Relaxed crystal structures

NaEr(PO4)F (C2/m), relaxed in r2SCAN:
{"group": "C2/m", "cell": {"a": 8.842, "b": 6.869, "c": 6.424, "beta": 106.15}, "sites": [["Na", "4g", 0, 0.2049, 0], ["Er", "4i", 0.2167, 0, 0.6165], ["P", "4i", 0.3463, 0, 0.2236], ["O", "4i", 0.2411, 0, 0.9901], ["O", "4i", 0.4803, 0, 0.7727], ["O", "8j", 0.1942, 0.3231, 0.6537], ["F", "4i", 0.019, 0, 0.3114]]}

Be2(PO4)F (C2/c), relaxed in r2SCAN:
{"group": "C2/c", "cell": {"a": 7.82, "b": 5.84, "c": 8.969, "beta": 116.3}, "sites": [["Be", "8f", 0.1385, 0.2082, 0.0546], ["P", "4e", 0, 0.4857, 0.25], ["O", "8f", 0.1353, 0.3595, 0.8955], ["O", "8f", 0.1249, 0.349, 0.1953], ["F", "4a", 0, 0, 0]]}

Be2(PO4)F (P21), relaxed in r2SCAN:
{"group": "P2_1", "cell": {"a": 7.501, "b": 4.526, "c": 5.251, "beta": 111.81}, "sites": [["P", "2a", 0.7769, 0, -0.0369], ["Be", "2a", 0.1747, 0.024, 0.3158], ["Be", "2a", 0.3854, 0.0024, 0.9194], ["O", "2a", 0.7799, 0.8605, 0.7048], ["O", "2a", 0.9549, 0.944, 0.2121], ["O", "2a", 0.2724, 0.835, 1.0953], ["O", "2a", 0.6037, 0.8616, 0.0262], ["F", "2a", 0.2866, 0.9196, 0.6143]]}

Be2(PO4)F (P21), relaxed in r2SCAN:
{"group": "P2_1", "cell": {"a": 7.983, "b": 4.653, "c": 4.597, "beta": 107.7}, "sites": [["P", "2a", 0.8039, 0, 0.0765], ["Be", "2a", -0.0028, -0.0187, 0.6669], ["Be", "2a", 0.602, -0.0433, 0.4524], ["O", "2a", 0.8033, 0.9181, 0.7472], ["O", "2a", 0.9589, 0.8363, 0.3192], ["O", "2a", 0.1551, 0.8175, 0.8785], ["O", "2a", 0.6352, 0.9164, 0.1342], ["F", "2a", 0.4563, 0.7642, 0.496]]}

LiBPO4F (P21), relaxed in r2SCAN:
{"group": "P2_1", "cell": {"a": 8.031, "b": 4.46, "c": 5.555, "beta": 113.24}, "sites": [["P", "2a", 0.7943, 0, 0.975], ["B", "2a", 0.1597, 0.0092, 0.2782], ["Li", "2a", 0.3818, -0.0023, 0.8892], ["O", "2a", 0.8066, 0.8276, 0.7418], ["O", "2a", 0.9701, 0.9469, 0.2195], ["O", "2a", 0.2247, 0.8397, 0.0989], ["O", "2a", 0.635, 0.9148, 0.0351], ["F", "2a", 0.2595, 0.9175, 0.5357]]}

Be2(PO4)F (Cc), relaxed in r2SCAN:
{"group": "Cc", "cell": {"a": 5.176, "b": 13.856, "c": 4.517, "beta": 88.92}, "sites": [["Be", "4a", 0.3341, 0.055, 0.4995], ["Be", "4a", 0.83, 0.16, 0.52], ["P", "4a", 0.1381, 0.1423, -0.0033], ["O", "4a", 0.2954, 0.054, 0.861], ["O", "4a", 0.1079, 0.1205, 0.3351], ["O", "4a", 0.8752, 0.142, 0.8603], ["O", "4a", 0.2947, 0.2311, 0.9326], ["F", "4a", 0.6026, 0.0932, 0.413]]}

Be2(PO4)F (P1), relaxed in r2SCAN:
{"group": "P1", "cell": {"a": 4.766, "b": 4.844, "c": 4.043, "alpha": 113.99, "beta": 115.83, "gamma": 80.56}, "sites": [["P", "1a", 0, 0, 0], ["Be", "1a", 0.6089, 0.196, 0.379], ["Be", "1a", 0.2121, 0.4066, 0.8066], ["O", "1a", 0.2844, 0.1485, 0.4115], ["O", "1a", 0.921, 0.2411, 0.8019], ["O", "1a", 0.1022, 0.7123, 0.7496], ["O", "1a", 0.7257, 0.9522, 0.0621], ["F", "1a", 0.4969, 0.458, 0.2101]]}

NaBPO4F (P21), relaxed in r2SCAN:
{"group": "P2_1", "cell": {"a": 8.411, "b": 4.463, "c": 6.645, "beta": 120.32}, "sites": [["P", "2a", 0.8083, 0, 0.9987], ["B", "2a", 0.1857, 0.0067, 0.2392], ["Na", "2a", 0.352, -0.0533, 0.8153], ["O", "2a", 0.7888, 0.8256, 0.7872], ["O", "2a", 1.0038, 0.9483, 0.2107], ["O", "2a", 0.2141, 0.8382, 0.0685], ["O", "2a", 0.6684, 0.9281, 0.0675], ["F", "2a", 0.3154, 0.9225, 0.4657]]}

KBPO4F (Cc), relaxed in r2SCAN:
{"group": "Cc", "cell": {"a": 6.731, "b": 6.859, "c": 8.755, "beta": 112.29}, "sites": [["K", "4a", 0, 0.8725, 0], ["B", "4a", 0.0816, 0.6076, 0.668], ["P", "4a", 0.4274, 0.8448, 0.8363], ["O", "4a", 0.1924, 0.7973, 0.717], ["O", "4a", 0.4844, 0.0507, 0.7869], ["O", "4a", 0.4067, 0.8737, 0.0066], ["O", "4a", 0.5869, 0.6945, 0.8407], ["F", "4a", 0.2273, 0.4655, 0.6585]]}
